Relaxed crystal structures

TmRh3B2 (P6/mmm), relaxed in r2SCAN:
{"group": "P6/mmm", "cell": {"a": 5.356, "c": 3.119}, "sites": [["Tm", "1a", 0, 0, 0], ["Rh", "3g", 0.5, 0, 0.5], ["B", "2c", "1/3", "2/3", 0]]}

PaIr3B2 (P6/mmm), relaxed in LDA:
{"group": "P6/mmm", "cell": {"a": 5.363, "c": 3.15}, "sites": [["Pa", "1a", 0, 0, 0], ["Ir", "3g", 0.5, 0, 0.5], ["B", "2c", "1/3", "2/3", 0]]}

ThIr3B2 (P6/mmm), relaxed in LDA:
{"group": "P6/mmm", "cell": {"a": 5.416, "c": 3.18}, "sites": [["Th", "1a", 0, 0, 0], ["Ir", "3g", 0.5, 0, 0.5], ["B", "2c", "1/3", "2/3", 0]]}

ZrIr3B2 (P6/mmm), relaxed in r2SCAN:
{"group": "P6/mmm", "cell": {"a": 5.416, "c": 3.053}, "sites": [["Zr", "1a", 0, 0, 0], ["Ir", "3g", 0.5, 0, 0.5], ["B", "2c", "1/3", "2/3", 0]]}

AcIr3B2 (P6/mmm), relaxed in r2SCAN:
{"group": "P6/mmm", "cell": {"a": 5.586, "c": 3.194}, "sites": [["Ac", "1a", 0, 0, 0], ["Ir", "3g", 0.5, 0, 0.5], ["B", "2c", "1/3", "2/3", 0]]}

PaIr3B2 (P6/mmm), relaxed in r2SCAN:
{"group": "P6/mmm", "cell": {"a": 5.585, "c": 3.219}, "sites": [["Pa", "1a", 0, 0, 0], ["Ir", "3f", 0.5, 0, 0], ["B", "2d", "1/3", "2/3", 0.5]]}
